Relaxed surfaces of MgRu2O6 (P42/mnm)

Miller indices refer to the conventional cell with roughly a = 4.6 Å, c = 9.1 Å. A slab's termination, or an adsorbate's site, needn't be the most stable one. Unless it was free, the lattice is the bulk crystal's, which may come from another functional.

A (110) slab (6 Mg, 36 O and 12 Ru atoms, net moment 2 μB), relaxed in r2SCAN:
54
Lattice="6.5098 0 0 0 9.0238 0 0 0 23.5521" pbc="T T F"
O 0 2.836 7.238
O 0 6.152 7.209
O 0 8.993 7.364
O 1.99 1.566 8.448
O 4.52 1.566 8.448
Mg 0 4.496 8.449
O 2.055 4.509 8.408
O 4.455 4.509 8.408
O 1.997 7.442 8.365
O 4.512 7.442 8.365
Ru 0 7.465 8.382
Ru 0 1.551 8.483
Ru 3.255 2.981 8.646
Ru 3.255 6.031 8.629
Mg 3.255 9.015 8.602
O 0 8.956 9.743
O 0 2.961 9.818
O 0 6.153 9.812
O 3.255 3.006 10.488
O 3.255 6.039 10.471
O 3.255 0.005 10.552
Mg 0 0.01 11.776
Ru 3.255 1.507 11.776
O 1.333 1.607 11.776
O 5.177 1.607 11.776
Ru 0 2.98 11.776
O 1.185 4.537 11.776
Mg 3.255 4.529 11.776
O 5.325 4.537 11.776
Ru 0 6.094 11.776
O 1.348 7.44 11.776
O 5.162 7.44 11.776
Ru 3.255 7.537 11.776
O 3.255 0.005 13
O 3.255 3.006 13.064
O 3.255 6.039 13.081
O 0 2.961 13.734
O 0 6.153 13.74
O 0 8.956 13.809
Ru 3.255 2.981 14.906
Ru 3.255 6.031 14.923
Mg 3.255 9.015 14.95
Ru 0 1.551 15.069
O 1.99 1.566 15.104
O 4.52 1.566 15.104
Mg 0 4.496 15.103
O 2.055 4.509 15.145
O 4.455 4.509 15.145
O 1.997 7.442 15.187
O 4.512 7.442 15.187
Ru 0 7.465 15.17
O 0 8.993 16.188
O 0 2.836 16.314
O 0 6.152 16.343

A (110) slab with H added as an adsorbate (1 H, 6 Mg, 36 O and 12 Ru atoms, net moment 1 μB), relaxed in r2SCAN with the first 33 atoms held:
55
Lattice="6.5098 0 0 0 9.0238 0 0 0 23.5521" pbc="T T F"
O 0 2.836 5.988
O 0 6.152 5.959
O 0 8.993 6.114
O 1.997 7.442 7.115
O 4.512 7.442 7.115
Ru 0 7.465 7.132
Ru 0 1.551 7.233
O 1.99 1.566 7.198
O 4.52 1.566 7.198
Mg 0 4.496 7.199
O 2.055 4.509 7.158
O 4.455 4.509 7.158
Ru 3.255 2.981 7.396
Ru 3.255 6.031 7.379
Mg 3.255 9.015 7.352
O 0 8.956 8.493
O 0 2.961 8.568
O 0 6.153 8.562
O 3.255 3.006 9.238
O 3.255 6.039 9.221
O 3.255 0.005 9.302
Mg 0 0.01 10.526
Ru 3.255 1.507 10.526
O 1.333 1.607 10.526
O 5.177 1.607 10.526
Ru 0 2.98 10.526
O 1.185 4.537 10.526
Mg 3.255 4.529 10.526
O 5.325 4.537 10.526
Ru 0 6.094 10.526
O 1.348 7.44 10.526
O 5.162 7.44 10.526
Ru 3.255 7.537 10.526
O 3.257 0.011 11.759
O 3.267 3.002 11.822
O 3.257 6.036 11.821
O 6.5 2.926 12.495
O 6.501 6.072 12.482
O 6.488 0.027 12.568
Mg 3.252 0.006 13.71
Ru 3.238 2.997 13.661
Ru 3.245 6.041 13.661
Ru 6.505 1.482 13.793
O 1.968 1.581 13.881
O 4.519 1.591 13.95
O 2.046 4.516 13.872
O 4.436 4.511 13.92
Mg 6.499 4.505 13.857
O 4.51 7.449 13.894
Ru 6.501 7.43 13.876
O 1.982 7.453 13.881
O 6.504 9.013 14.95
O 6.504 6.147 15.112
O 0.052 2.945 15.169
H 5.898 2.821 15.853
